Relaxed structures: amorphous SiO2/HfO2 with an oxide layer of 75% Be and 25% Nb

Each slab has the added oxide between SiO2 below and HfO2 above. Learned potentials melted, quenched and relaxed it. DFT then relaxed only its middle, for up to 12 steps.

A slab (Be6Hf24Nb2O107Si24), relaxed in r2SCAN:
163
Lattice="10.5 0 0 0 10.5 0 0 0 28" pbc="T T F"
O 5.556 5.339 5.226
O 2.915 6.08 5.253
O 4.749 7.971 5.347
O 3.831 10.454 5.266
O 6.627 9.704 5.37
O 1.243 9.675 5.501
Si 4.431 6.442 5.732
O 7.293 3.114 5.779
O 9.223 9.119 5.768
Si 5.069 9.499 5.806
O 1.045 4.351 5.887
O 0.517 7.113 5.885
Si 2.395 0.167 6.064
O 1.891 1.73 6.119
Si 1.555 5.878 6.143
O 9.864 2.401 6.19
Si 6.113 4.17 6.225
Si 0.204 8.68 6.277
Si 7.862 9.688 6.446
Si 0.844 2.901 6.623
O 4.822 3.277 6.697
Si 8.362 2.306 6.756
O 8.015 0.734 6.935
O 4.457 6.346 7.346
O 5.171 9.845 7.405
O 6.718 4.893 7.564
O 2.683 10.059 7.551
O 1.917 5.953 7.724
O 7.599 8.615 7.661
O 0.293 8.938 7.884
O 8.348 3.036 8.227
O 0.941 3.118 8.237
Si 4.509 2.993 8.277
Si 3.371 5.82 8.409
Si 4.021 10.445 8.386
O 3.85 1.557 8.476
Si 7.117 3.914 8.807
O 3.652 4.265 8.826
O 5.89 2.903 9.094
Si 7.599 8.559 9.265
O 7.781 6.946 9.374
Si 10.435 9.022 9.48
O 8.901 9.418 9.644
O 4.162 9.546 9.67
Si 0.62 3.419 9.821
O 3.697 6.65 9.755
O 10.268 4.822 9.857
O 0.184 7.503 9.999
O 7.412 4.563 10.23
O 6.581 9.034 10.379
O 0.52 10.121 10.543
O 10.433 2.148 10.561
Si 7.499 6.093 10.694
Si 10.248 6.169 10.778
O 1.866 3.752 10.866
Si 4.502 6.614 11.154
Si 4.219 9.65 11.259
O 6.099 6.543 11.352
O 2.924 0.05 11.5
Si 0.014 0.839 11.543
O 8.832 6.282 11.591
O 3.981 8.038 11.836
O 0.863 6.006 11.928
Be 6.651 9.513 11.852
O 4.039 5.299 11.962
O 5.37 10.299 12.129
O 9.076 0.739 12.343
Nb 2.243 4.861 12.387
O 1.056 0.929 12.823
Si 2.589 0.429 13.024
O 7.221 8.882 13.123
O 3.607 1.6 13.546
Be 3.471 7.85 13.459
O 2.569 6.608 13.695
O 2.903 9.515 13.845
Si 8.615 1.14 13.896
O 6.984 1.571 13.9
O 1.667 4.16 13.974
Be 6.378 7.944 14.067
Be 8.211 8.93 14.29
O 4.846 8.001 14.37
O 9.464 2.343 14.501
Nb 5.231 1.837 14.602
Be 4.242 9.394 14.648
O 8.829 10.259 14.834
O 7.693 7.494 14.903
O 4.77 3.544 15.049
O 8.583 4.824 15.006
O 10.253 6.928 15.105
Hf 1.405 5.804 15.152
O 4.81 0.112 15.328
Si 8.755 6.356 15.457
Hf 9.361 3.381 16.242
O 0.482 4.697 16.622
O 2.804 5.87 16.581
O 8.157 1.722 16.675
O 5.611 1.962 16.78
O 0.242 1.843 16.926
O 3.042 8.945 16.887
O 3.153 1.903 16.951
O 5.492 5.526 17.019
Hf 9.395 0.218 17.128
Hf 4.406 3.696 17.131
O 8.563 6.242 17.073
O 5.624 8.887 17.118
Hf 4.312 7.249 17.34
O 8.835 8.792 17.311
Hf 4.268 0.165 17.373
O 8.063 3.796 18.01
Be 9.224 7.385 18.032
Hf 6.984 2.023 18.35
Hf 1.647 2.011 18.357
O 2.856 3.868 18.418
Hf 1.481 5.355 18.377
Hf 7.045 5.545 18.43
Hf 1.768 8.893 18.527
Hf 7.084 8.937 18.52
O 0.259 7.239 18.625
O 8.085 0.285 18.679
O 0.3 10.455 18.674
O 2.794 0.171 18.78
O 5.6 3.635 18.834
O 2.853 7.147 18.762
O 5.582 0.292 18.89
O 5.571 7.174 18.936
O 0.403 3.679 18.974
O 8.069 7.23 19.122
O 1.462 1.937 20.543
O 6.712 1.937 20.541
O 1.464 5.437 20.545
O 6.714 5.439 20.543
O 1.467 8.932 20.547
O 6.714 8.935 20.544
O 4.186 1.945 20.737
O 9.435 1.936 20.735
O 4.184 5.448 20.739
O 9.436 5.44 20.739
O 4.186 8.943 20.738
O 9.438 8.937 20.738
Hf 0.052 0.188 21.026
Hf 5.301 0.193 21.024
Hf 0.051 3.688 21.025
Hf 5.301 3.696 21.025
Hf 0.055 7.189 21.03
Hf 5.303 7.194 21.027
Hf 2.715 1.943 22.127
Hf 7.963 1.936 22.125
Hf 2.715 5.444 22.131
Hf 7.966 5.438 22.128
Hf 2.718 8.941 22.132
Hf 7.967 8.937 22.128
O 1.42 0.193 22.5
O 3.862 0.195 22.549
O 6.668 0.191 22.499
O 9.111 0.187 22.55
O 1.419 3.694 22.501
O 6.67 3.692 22.499
O 9.111 3.686 22.549
O 1.424 7.188 22.506
O 6.674 7.189 22.501
O 3.862 3.695 22.551
O 3.867 7.196 22.558
O 9.116 7.189 22.556

A slab (Be6Hf24Nb2O107Si24), relaxed in r2SCAN:
163
Lattice="10.5 0 0 0 10.5 0 0 0 28" pbc="T T F"
O 7.792 6.409 5.237
O 5.131 6.697 5.345
O 9.318 0.576 5.35
O 4.4 3.028 5.427
O 6.5 4.325 5.39
O 0.735 9.336 5.374
O 9.634 3.344 5.52
O 1.735 3.892 5.612
O 2.828 7.731 5.634
O 7.236 1.981 5.675
O 10.344 5.91 5.728
Si 6.416 5.857 5.811
Si 8.843 1.992 6.01
Si 5.953 2.95 5.991
O 9.013 8.357 5.99
Si 0.259 4.372 6.131
Si 9.833 9.723 6.087
Si 9.035 6.769 6.192
Si 2.049 9.017 6.232
Si 3.193 3.701 6.34
O 2.794 10.474 6.339
Si 3.943 6.858 6.447
O 3.531 5.275 6.821
O 6.294 5.914 7.441
O 3.059 2.506 7.462
O 9.304 1.963 7.579
O 5.747 2.725 7.581
Si 2.815 0.906 7.692
O 4.352 7.884 7.684
O 1.593 8.544 7.714
O 9.842 10.011 7.687
O 0.318 4.396 7.758
O 8.743 6.346 7.765
Si 10.226 0.905 8.414
O 1.346 0.961 8.383
Si 7.461 5.685 8.543
O 3.918 0.04 8.577
O 7.516 4.09 8.86
Si 4.237 8.949 8.913
Si 6.213 3.15 9.09
Si 0.713 4.869 9.238
O 1.251 6.386 9.216
Si 1.559 7.98 9.235
O 5.63 8.784 9.697
O 3.015 8.372 9.811
O 9.719 0.864 9.894
O 7.21 6.586 9.855
O 6.665 1.88 9.95
O 1.823 3.911 9.968
O 5.15 3.959 10.041
O 9.943 4.615 10.237
O 0.512 8.666 10.261
Si 6.065 7.497 10.6
O 4.784 6.475 10.695
Si 4.858 4.987 11.296
Si 9.278 0.82 11.409
O 5.016 0.561 11.472
Si 6.441 1.282 11.45
Si 2.201 3.65 11.521
O 7.76 0.358 11.659
Si 9.837 3.942 11.699
Si 0.679 9.037 11.844
O 2.417 2.126 11.892
O 9.551 2.363 11.863
O 3.412 4.604 11.944
O 6.473 8.009 12.032
O 2.152 9.572 12.174
O 10.133 10.232 12.215
O 0.84 4.178 12.472
O 8.715 4.689 12.525
O 5.904 4.981 12.533
Hf 3.428 0.479 12.581
O 6.53 2.351 12.67
O 0.286 7.742 12.741
Be 6.654 7.522 13.394
Hf 7.247 3.953 13.539
O 4.517 9.729 13.86
O 8.001 7.067 13.999
Be 0.75 4.455 14.183
O 0.819 1.201 14.252
O 3.368 1.56 14.302
Be 1.953 2.202 14.308
Hf 9.888 7.319 14.391
O 5.684 7.32 14.72
O 8.699 2.652 14.842
O 10.248 5.38 14.832
O 1.709 3.593 15.01
O 2.41 8.165 15.031
O 9.492 9.198 15.095
Nb 4.203 8.521 15.154
Hf 9.786 0.83 15.277
Be 7.14 6.675 15.337
O 7.354 5.007 15.375
Be 3.556 1.104 15.711
Hf 8.702 3.916 16.412
O 3.608 10.179 16.372
O 7.771 7.612 16.524
O 8.088 0.125 16.593
O 0.011 2.143 16.779
O 3.361 2.143 16.845
O 0.218 7.578 16.792
O 0.317 10.128 16.889
O 7.06 2.735 17.015
Hf 1.694 3.449 17.094
O 3.855 7.75 17.061
Hf 1.993 8.8 17.135
Nb 8.994 8.853 17.106
O 10.29 4.591 17.51
O 4.883 4.694 17.55
Si 6.177 3.814 17.934
O 2.198 5.165 17.96
O 7.393 4.893 18.196
Hf 7.361 0.956 18.336
O 5.582 0.059 18.358
Hf 3.8 0.87 18.392
Hf 0.319 6.276 18.407
Hf 3.982 6.287 18.373
Hf 0.184 0.918 18.495
O 2.159 10.225 18.589
O 8.983 10.006 18.744
O 9.048 7.293 18.816
O 1.983 7.535 18.828
O 9.041 2.137 18.928
O 1.83 2.312 18.855
O 5.623 2.603 18.932
Be 7.19 6.31 18.941
O 5.758 7.056 18.93
O 0.315 1.041 20.546
O 3.812 1.042 20.546
O 7.313 1.043 20.548
O 0.315 6.293 20.538
O 3.815 6.294 20.538
O 7.316 6.294 20.54
O 0.315 3.568 20.736
O 3.812 3.568 20.733
O 7.314 3.57 20.735
O 0.315 8.82 20.736
O 3.82 8.821 20.735
O 7.318 8.823 20.732
Hf 2.063 2.451 21.028
Hf 5.562 2.454 21.025
Hf 9.063 2.454 21.027
Hf 2.067 7.705 21.018
Hf 5.568 7.705 21.019
Hf 9.065 7.705 21.021
Hf 0.316 5.041 22.123
Hf 3.814 5.041 22.121
Hf 7.315 5.042 22.123
Hf 0.315 10.288 22.13
Hf 3.817 10.289 22.129
Hf 7.317 10.289 22.129
O 2.063 1.082 22.504
O 5.56 1.086 22.502
O 9.067 1.084 22.502
O 5.563 3.896 22.547
O 2.063 6.334 22.491
O 5.565 6.337 22.493
O 9.068 6.335 22.495
O 2.068 9.139 22.549
O 2.065 3.892 22.553
O 9.064 3.894 22.55
O 5.57 9.142 22.551
O 9.063 9.14 22.554

A slab (Be6Hf24Nb2O107Si24), relaxed in r2SCAN:
163
Lattice="10.5 0 0 0 10.5 0 0 0 28" pbc="T T F"
O 3.676 7.601 5.172
O 3.082 10.198 5.305
O 5.307 5.463 5.387
O 2.122 2.226 5.468
O 2.661 4.949 5.462
O 0.123 4.007 5.663
O 5.762 9.239 5.678
Si 3.829 6.07 5.769
O 0.396 0.261 5.896
O 7.866 4.524 5.92
O 7.292 7.121 5.912
Si 4.127 9.036 5.85
Si 1.979 0.696 6.044
O 8.884 2.026 6.021
Si 1.704 3.715 6.025
O 8.358 9.813 5.975
Si 9.169 3.607 6.345
Si 6.698 5.622 6.268
Si 7.172 8.71 6.344
Si 9.377 0.523 6.474
O 3.804 6.419 7.351
O 4.008 9.13 7.467
O 2.336 0.606 7.639
O 1.901 3.538 7.627
O 6.119 5.39 7.819
O 9.402 3.874 7.931
O 7.287 8.563 7.978
O 9.405 0.626 8.101
O 8.967 6.445 8.214
Si 4.685 5.792 8.543
Si 3.455 10.267 8.463
Si 9.754 5.168 8.835
O 0.86 5.498 8.888
Si 8.414 7.812 8.889
O 4.608 0.813 8.985
Si 2.046 4.329 9.036
O 3.642 4.73 9.184
O 9.473 8.898 9.359
Si 9.158 10.495 9.538
O 5.002 6.843 9.694
O 2.529 9.839 9.771
O 7.547 0.401 9.851
Si 5.877 0.309 10.024
O 7.564 7.408 10.217
O 1.693 3.515 10.331
O 9.134 4.794 10.285
O 5.582 9.239 10.303
O 10.413 0.372 10.516
Si 6.026 7.696 10.612
Si 1.496 10.482 10.906
O 5.48 1.076 11.425
Be 2.046 2.739 11.528
O 2.117 1.261 11.626
Si 9.125 4.951 11.867
O 1.472 9.254 12.033
O 5.756 7.267 12.112
O 9.843 6.383 12.222
Be 2.945 8.712 12.442
O 7.612 4.782 12.454
Be 4.562 6.464 12.496
O 10.079 3.83 12.601
Si 5.356 0.106 12.725
O 4.882 4.81 12.732
O 3.227 7.205 12.846
O 6.837 9.914 12.771
O 3.961 9.829 12.855
O 2.224 3.58 12.987
Be 0.57 9.426 13.405
Be 3.555 4.293 13.519
Si 6.377 4.641 13.479
Si 0.762 3.895 13.712
O 9.482 10.003 13.656
Si 10.252 6.651 13.769
Si 7.901 9.99 13.982
O 0.675 7.939 14.115
O 1.25 0.115 14.237
O 5.252 0.91 14.196
O 6.433 3.204 14.245
O 0.887 5.483 14.188
O 8.918 6.462 14.577
O 7.815 1.012 14.696
O 6.309 5.734 14.697
O 3.55 5.13 14.798
Hf 2.595 6.945 14.825
O 0.339 2.948 14.944
Hf 3.076 0.455 14.993
Si 6.393 1.809 15.057
O 7.421 8.935 15.071
O 3.096 8.897 15.232
Hf 10.201 0.892 15.302
O 3.595 2.489 15.356
Be 4.905 5.614 15.534
Hf 7.526 7.146 15.775
O 4.504 7.084 15.902
O 1.523 1.227 16.502
O 6.039 1.812 16.623
O 3.939 0.146 16.739
O 1.708 6.854 16.682
O 9.807 9.979 16.659
O 5.166 4.607 16.796
O 9.257 1.921 16.878
Nb 3.805 3.288 16.99
O 9.34 4.634 16.951
O 9.143 7.352 17.017
O 2.128 4.186 17.083
Nb 3.981 8.568 17.111
Hf 0.24 3.277 17.274
O 5.735 9.133 17.333
Hf 0.351 8.317 17.431
O 6.945 6.674 17.638
O 2.145 9.212 17.564
Hf 5.538 0.447 18.244
Hf 2.173 0.552 18.415
Hf 9.32 0.608 18.432
O 3.822 1.986 18.357
Hf 9.01 5.817 18.429
O 3.876 7.075 18.446
Hf 2.08 5.831 18.514
Hf 5.57 5.656 18.583
O 7.43 0.01 18.811
O 0.489 1.858 18.766
O 0.373 7.013 18.901
O 0.374 4.545 18.959
O 3.806 4.572 18.984
O 0.269 9.78 18.99
O 3.936 9.898 19.042
O 7.323 4.654 19.057
O 2.115 0.543 20.629
O 5.615 0.546 20.624
O 9.105 0.545 20.626
O 2.116 5.795 20.634
O 5.619 5.798 20.635
O 9.108 5.796 20.637
O 2.119 3.266 20.822
O 5.616 3.269 20.828
O 9.114 3.27 20.825
O 2.118 8.516 20.825
O 5.62 8.516 20.828
O 9.117 8.516 20.825
Hf 0.367 4.383 21.114
Hf 3.868 4.383 21.116
Hf 7.365 4.386 21.119
Hf 0.366 9.631 21.11
Hf 3.87 9.63 21.109
Hf 7.367 9.632 21.109
Hf 2.117 1.794 22.212
Hf 5.615 1.792 22.212
Hf 9.113 1.795 22.211
Hf 2.118 7.046 22.217
Hf 5.619 7.045 22.222
Hf 9.116 7.046 22.221
O 0.359 0.498 22.582
O 3.869 0.496 22.582
O 7.362 0.499 22.583
O 0.368 2.939 22.634
O 3.864 2.938 22.641
O 7.365 2.941 22.641
O 0.368 5.749 22.589
O 3.867 5.748 22.591
O 7.364 5.749 22.599
O 0.367 8.192 22.64
O 3.868 8.191 22.639
O 7.37 8.194 22.644

A slab (Be6Hf24Nb2O107Si24), relaxed in r2SCAN:
163
Lattice="10.5 0 0 0 10.5 0 0 0 28" pbc="T T F"
O 2.317 4.683 5.135
O 4.77 3.497 5.329
O 10.159 4.002 5.298
O 4.715 6.122 5.406
O 7.372 3.883 5.687
Si 3.841 4.795 5.728
O 1.594 2.268 5.909
Si 1.159 3.825 5.924
O 6.919 7.622 5.939
O 6.469 1.469 6.161
Si 6.066 3.047 6.212
Si 8.874 3.632 6.249
O 2.811 0.039 6.281
O 8.157 9.908 6.282
Si 5.41 7.195 6.416
O 8.982 2.022 6.543
O 4.389 8.449 6.484
O 9.612 7.793 6.696
Si 7.846 0.887 6.838
Si 8.081 8.376 6.823
Si 2.26 1.358 7.058
Si 3.17 9.232 7.175
O 3.602 4.779 7.327
O 1.856 8.238 7.341
O 1.033 4.197 7.511
O 8.996 4.578 7.572
O 5.712 3.369 7.784
Si 0.318 7.854 7.817
O 3.384 2.216 7.87
O 5.585 6.609 7.931
O 1.217 0.791 8.161
Si 4.162 3.597 8.269
O 7.768 0.681 8.424
Si 10.361 4.846 8.425
O 7.567 8.204 8.383
O 0.245 6.421 8.59
O 3.718 9.927 8.551
O 10.392 9.069 8.793
Si 6.458 7.324 9.119
Si 0.492 10.481 9.331
O 5.469 8.364 9.839
Si 8.204 1.068 9.908
O 3.974 3.731 9.856
O 10.067 4.319 9.931
O 9.795 0.815 9.992
Si 4.184 9.302 9.984
O 7.177 6.444 10.206
O 7.988 2.643 10.256
O 3.082 8.194 10.543
O 1.608 10.318 10.503
O 7.365 0.138 10.897
Si 9.063 3.603 11.006
O 4.684 10.461 11.029
Be 8.139 6.42 11.341
Si 4.023 4.069 11.441
O 5.478 4.745 11.65
O 2.903 5.273 11.608
O 8.135 4.771 11.802
O 9.151 7.408 11.947
Si 6.11 10.35 11.87
O 9.848 2.852 12.122
Nb 2.823 7.107 12.062
Si 1.407 10.474 12.095
O 1.582 1.539 12.528
O 3.877 2.893 12.54
O 6.254 8.917 12.536
O 10.473 9.911 12.521
Si 6.699 4.824 12.678
Be 5.765 7.544 12.746
O 2.562 9.582 12.887
O 1.236 7.239 12.989
O 6.275 0.947 13.091
Be 0.429 2.483 13.057
O 6.846 6.424 13.112
O 4.304 7.204 13.061
Be 2.957 1.879 13.247
Nb 10.043 8.184 13.321
O 6.411 3.712 13.827
Be 5.792 2.249 13.885
O 8.503 9.196 14.247
O 3.152 0.984 14.457
O 0.438 3.015 14.493
Si 2.64 9.96 14.55
O 9.547 7.029 14.733
O 8.555 4.507 14.822
Hf 7.442 0.301 14.875
O 8.671 1.829 14.889
Hf 7.624 7.326 15.029
Si 9.471 3.237 15.115
O 1.18 9.426 15.072
O 5.832 1.697 15.344
Be 7.089 4.313 15.33
O 3.684 9.039 15.399
O 6.34 5.716 15.53
O 6.291 8.976 15.455
Si 4.956 8.966 16.404
O 9.849 3.49 16.769
O 0.991 7.129 16.862
O 7.487 0.418 16.951
O 2.148 0.455 17.015
O 7.07 3.62 16.957
O 7.79 7.166 16.988
O 10.117 0.23 17.058
O 1.921 3.611 17.06
Hf 0.974 9.124 17.159
Hf 6.025 1.809 17.323
O 4.911 7.627 17.288
Hf 0.709 1.907 17.409
Hf 0.782 5.318 17.428
Hf 5.937 5.96 17.444
O 4.898 10.259 17.424
O 4.534 4.69 17.74
O 4.425 2.049 18.497
Hf 8.455 3.667 18.533
O 9.649 5.433 18.543
O 9.907 8.832 18.524
Hf 8.67 0.115 18.574
Hf 3.295 0.272 18.623
Hf 3.182 3.699 18.647
Hf 8.666 7.331 18.74
O 9.729 2.029 18.814
O 2.093 9.17 18.895
O 7.214 1.961 19.048
O 1.932 1.912 19.093
O 1.885 5.285 19.051
O 7.16 5.486 19.057
O 7.43 8.971 19.122
O 3.17 0.21 20.733
O 8.422 0.204 20.741
O 3.168 3.712 20.738
O 8.419 3.709 20.741
O 3.164 7.219 20.735
O 8.416 7.208 20.74
O 0.645 0.211 20.928
O 5.896 0.21 20.934
O 0.643 3.712 20.929
O 5.896 3.711 20.935
O 0.64 7.213 20.929
O 5.891 7.211 20.932
Hf 1.761 1.962 21.219
Hf 7.011 1.96 21.227
Hf 1.757 5.464 21.22
Hf 7.008 5.462 21.226
Hf 1.76 8.962 21.217
Hf 7.009 8.96 21.225
Hf 4.424 0.209 22.319
Hf 9.678 0.207 22.321
Hf 4.424 3.71 22.322
Hf 9.676 3.709 22.322
Hf 4.421 7.212 22.32
Hf 9.674 7.21 22.322
O 0.325 1.959 22.742
O 3.132 1.963 22.69
O 5.572 1.96 22.747
O 8.385 1.962 22.696
O 0.322 5.461 22.744
O 3.128 5.466 22.691
O 5.569 5.461 22.748
O 8.382 5.462 22.695
O 0.324 8.961 22.744
O 3.131 8.967 22.691
O 5.572 8.958 22.747
O 8.382 8.959 22.698

A slab (Be6Hf24Nb2O107Si24), relaxed in r2SCAN:
163
Lattice="10.5 0 0 0 10.5 0 0 0 28" pbc="T T F"
O 1.498 8.148 5.098
O 4.139 8.991 5.228
O 9.318 9.075 5.2
O 3.448 6.298 5.518
O 6.758 9.815 5.467
Si 2.994 7.885 5.701
Si 0.307 8.926 5.889
O 0.81 10.486 5.992
Si 8.231 9.89 6.126
Si 5.265 9.789 6.154
O 5.073 0.924 6.328
O 8.931 0.849 6.518
O 4.364 3.748 6.559
O 0.397 2.699 6.77
Si 3.603 5.219 6.779
Si 0.012 1.104 6.881
Si 4.455 2.186 7.165
O 2.082 4.79 7.209
O 2.825 8.132 7.309
O 10.45 8.149 7.307
O 2.952 1.601 7.364
O 5.263 8.869 7.531
O 8.076 9.159 7.559
Si 1.056 3.74 7.879
O 4.382 6.175 7.886
O 8.307 6.559 7.978
Si 9.045 8.014 8.137
Si 4.171 7.804 8.167
O 0.596 0.721 8.379
O 5.297 2.321 8.564
Si 2.056 1.378 8.697
O 6.665 4.502 8.679
O 10.365 4.466 8.685
O 1.823 2.924 9.108
Si 7.538 5.77 9.232
Si 6.27 3.115 9.531
O 2.767 0.256 9.568
O 4.075 8.429 9.652
O 9.213 8.494 9.737
O 7.436 2.117 10.009
O 6.494 6.787 9.99
Si 10.117 4.568 10.282
O 8.642 5.256 10.33
Si 2.974 9.383 10.384
O 1.756 8.353 10.655
Be 7.774 0.898 10.752
O 5.317 3.376 10.822
O 9.449 0.555 10.886
O 10.196 3.079 10.909
O 0.756 5.463 10.986
Si 8.992 9.421 11.044
O 4.063 6.334 11.239
Si 5.662 6.619 11.412
O 7.425 9.915 11.386
Hf 2.168 6.656 11.609
Si 10.255 1.755 11.796
O 3.402 9.998 11.82
O 1.24 1.2 12.121
O 6.308 5.32 12.117
Si 5.695 3.85 12.311
O 5.952 7.822 12.445
O 9.546 8.806 12.389
Be 6.807 9.056 12.732
Si 2.277 0.119 12.838
O 6.876 2.943 12.938
O 9.358 2.072 13.083
O 4.361 3.863 13.227
O 1.395 9.344 13.28
O 2.17 6.646 13.544
Si 10.362 9.063 13.815
Si 7.978 2.25 13.915
O 3.163 0.696 14.042
O 7.019 9.007 14.297
O 7.439 0.96 14.549
O 10.319 7.644 14.543
O 7.027 5.727 14.625
Be 1.134 6.959 14.692
O 9.929 10.307 14.693
Si 4.051 4.282 14.775
Be 3.241 7.036 14.795
O 4.172 8.4 14.812
O 4.34 5.901 14.961
Hf 6.069 7.428 15.002
O 8.222 3.37 15.146
O 2.677 3.649 15.302
Be 7.011 10.297 15.415
O 5.49 3.689 15.543
Si 7.005 4.421 15.504
Nb 3.73 10.151 15.59
O 5.455 0.077 15.877
O 2.101 7.135 15.883
Be 0.203 0.204 15.969
O 1.719 10.162 16.056
O 0.032 1.694 16.836
O 7.114 7.37 16.789
O 7.63 9.899 16.942
O 3.607 1.547 17.014
O 7.312 4.625 17.087
Hf 1.851 3.087 17.225
O 0.089 4.261 17.156
O 10.246 7.196 17.293
Hf 1.522 8.437 17.303
O 3.531 9.194 17.347
O 10.248 9.637 17.293
O 7.02 2.062 17.375
Hf 8.881 2.962 17.496
O 3.579 4.212 17.5
Hf 5.163 2.851 17.617
Nb 8.656 8.311 17.61
O 5.125 6.731 18.562
Hf 3.613 0.203 18.726
Hf 6.981 0.38 18.683
Hf 0.014 5.631 18.67
Hf 6.835 5.809 18.719
O 1.856 6.835 18.657
Hf 0.166 0.542 18.754
O 1.825 1.646 18.763
Hf 3.478 5.693 18.81
O 8.897 1.521 18.922
O 8.55 6.859 18.968
O 5.194 1.524 19.057
O 8.864 4.249 19.118
O 1.681 4.313 19.14
O 5.46 4.221 19.17
O 8.588 9.422 19.204
O 1.708 9.572 19.152
O 5.379 9.609 19.2
O 0.028 0.18 20.829
O 3.513 0.172 20.823
O 7.033 0.174 20.828
O 0.03 5.429 20.823
O 3.53 5.425 20.827
O 7.011 5.428 20.828
O 0.024 2.906 21.026
O 3.522 2.896 21.01
O 7.018 2.902 21.016
O 3.526 8.148 21.018
O 0.028 8.152 21.016
O 7.03 8.152 21.026
Hf 1.776 4.019 21.307
Hf 5.268 4.021 21.311
Hf 8.771 4.017 21.309
Hf 1.777 9.27 21.309
Hf 5.276 9.263 21.307
Hf 8.78 9.271 21.315
Hf 0.024 1.433 22.412
Hf 3.52 1.432 22.404
Hf 7.021 1.435 22.407
Hf 0.028 6.685 22.406
Hf 3.525 6.682 22.411
Hf 7.025 6.681 22.413
O 1.772 0.141 22.784
O 5.271 0.141 22.771
O 8.778 0.143 22.786
O 1.778 2.584 22.835
O 5.268 2.582 22.835
O 8.767 2.583 22.834
O 1.778 5.392 22.778
O 5.271 5.39 22.789
O 8.773 5.392 22.775
O 1.775 7.834 22.837
O 5.275 7.832 22.838
O 8.78 7.832 22.838

A slab (Be6Hf24Nb2O107Si24), relaxed in r2SCAN:
163
Lattice="10.5 0 0 0 10.5 0 0 0 28" pbc="T T F"
O 9.98 6.447 5.176
O 8.835 9.25 5.197
O 1.002 4.284 5.522
O 8.344 1.584 5.604
Si 9.176 7.733 5.815
O 3.7 4.014 5.94
O 8.813 4.104 5.918
O 4.013 0.08 5.978
O 2.123 1.965 6.043
Si 10.143 5.045 6.017
O 7.734 7.048 6.007
O 5.351 8.254 5.971
Si 8.335 0.041 6.126
O 6.27 3.27 6.188
Si 2.203 3.553 6.348
Si 7.845 2.907 6.439
O 1.362 9.98 6.402
O 6.756 10.362 6.465
Si 2.582 0.539 6.63
O 5.545 5.747 6.558
Si 5.262 9.753 6.594
Si 6.294 7.138 6.688
Si 5.084 4.227 6.756
O 10.095 8.07 7.112
O 9.394 0.018 7.381
Si 0.196 9.522 7.467
O 10.331 5.324 7.619
O 1.98 3.914 7.936
O 7.871 2.614 8.054
O 2.798 0.661 8.23
O 6.611 7.559 8.235
O 4.989 9.603 8.181
O 4.756 4.007 8.326
Si 0.583 4.335 8.666
O 10.26 2.956 8.838
O 0.914 9.46 8.916
Si 5.959 8.704 9.196
Si 8.748 2.692 9.402
Si 2.13 10.384 9.471
O 7.276 9.567 9.699
Si 4.479 3.831 9.892
O 0.936 5.094 10.022
O 3.637 2.466 10.119
O 2.449 7.323 10.219
O 8.552 1.326 10.255
O 5.115 8.082 10.376
Be 3.608 8.285 10.422
O 3.149 9.729 10.446
O 1.383 1.015 10.533
O 8.362 3.869 10.466
O 3.609 5.039 10.462
Si 2.243 5.84 10.641
O 5.825 3.849 10.788
Si 8.03 10.403 10.833
Si 2.606 2.022 11.275
O 9.504 9.84 11.389
Be 0.263 0.343 11.519
Si 7.202 4.001 11.605
O 1.892 3.207 11.994
O 7.059 10.436 12.143
O 3.424 1.126 12.309
O 1.847 5.765 12.285
O 10.393 7.425 12.295
O 7.339 5.356 12.51
Be 9.696 8.698 12.501
Be 1.116 4.303 12.624
O 7.283 2.789 12.695
O 6.975 7.915 12.735
O 2.279 8.47 12.903
O 0.725 0.468 12.97
Si 1.297 7.19 13.007
Si 6.443 9.389 13.228
O 10.296 4.005 13.307
Hf 3.02 10.198 13.53
Si 7.14 6.54 13.586
O 4.879 9.531 13.555
O 9.663 9.148 14.046
Si 6.732 2.757 14.224
O 5.305 3.616 14.209
Si 0.086 10.444 14.376
O 5.767 6.317 14.496
O 1.328 6.772 14.562
O 8.316 6.842 14.715
O 7.226 9.489 14.677
O 6.281 1.37 14.837
O 2.051 4.082 14.839
O 3.077 1.395 14.916
Hf 9.916 3.257 14.969
Be 8.49 8.525 15.019
O 9.645 1.055 15.126
Nb 3.662 3.211 15.067
O 7.944 3.377 15.162
O 1.462 10.141 15.207
Be 6.876 0.209 15.562
O 10.352 4.826 16.225
Hf 1.895 5.888 16.179
O 3.953 4.848 16.278
Nb 5.386 6.412 16.341
O 6.029 8.083 16.647
O 8.775 8.468 16.606
Hf 2.151 1 16.82
O 0.375 2.394 16.777
O 7.06 5.521 16.814
Hf 9.034 6.343 16.782
O 3.503 7.21 16.756
O 3.609 2.526 16.891
O 7.338 0.22 17.039
O 0.43 7.091 17.088
Hf 9.252 0.917 17.422
O 3.48 10.273 17.531
O 0.566 10.41 17.584
O 1.911 4.911 18.074
Hf 7.349 8.953 18.202
Hf 0.22 3.768 18.306
Hf 3.727 8.542 18.297
Hf 3.704 3.876 18.375
O 8.966 4.92 18.368
Hf 0.058 8.644 18.362
O 5.2 5.381 18.453
Hf 6.906 4.339 18.552
O 9.056 2.374 18.748
O 1.971 2.439 18.839
O 5.572 2.843 18.765
O 8.793 7.501 18.798
O 8.97 10.05 18.822
O 1.931 7.989 18.925
O 5.561 8.104 18.966
O 0.206 3.692 20.479
O 3.704 3.691 20.483
O 7.209 3.695 20.485
O 0.21 8.941 20.492
O 3.72 8.945 20.49
O 7.215 8.946 20.495
O 0.211 1.167 20.674
O 3.71 1.169 20.68
O 7.211 1.172 20.686
O 0.211 6.421 20.678
O 3.71 6.421 20.677
O 7.21 6.422 20.685
Hf 1.96 2.286 20.964
Hf 5.46 2.287 20.971
Hf 8.962 2.287 20.968
Hf 1.961 7.537 20.972
Hf 5.462 7.538 20.977
Hf 8.962 7.54 20.978
Hf 0.208 4.95 22.062
Hf 3.707 4.951 22.064
Hf 7.209 4.952 22.069
Hf 0.213 10.205 22.07
Hf 3.712 10.203 22.072
Hf 7.212 10.204 22.076
O 1.957 3.661 22.433
O 5.458 3.661 22.438
O 8.96 3.663 22.436
O 1.964 8.912 22.441
O 5.463 8.914 22.446
O 8.963 8.913 22.45
O 1.959 0.854 22.495
O 5.459 0.854 22.5
O 8.966 0.855 22.497
O 1.959 6.101 22.493
O 5.456 6.101 22.5
O 8.961 6.102 22.497
